Relaxed crystal structures

NiAsO4 (I41md), relaxed in r2SCAN+U:
{"group": "I4_1md", "cell": {"a": 6.273, "c": 5.7}, "sites": [["Ni", "4a", 0, 0, 0], ["As", "4a", 0, 0, 0.4881], ["O", "8b", 0, 0.188, 0.254], ["O", "8b", 0, 0.1901, 0.732]]}

NiGeO4 (I41md), relaxed in r2SCAN+U:
{"group": "I4_1md", "cell": {"a": 6.133, "c": 5.735}, "sites": [["Ni", "4a", 0, 0, 0], ["Ge", "4a", 0, 0, 0.5067], ["O", "8b", 0, 0.1938, 0.252], ["O", "8b", 0, 0.1937, 0.7536]]}
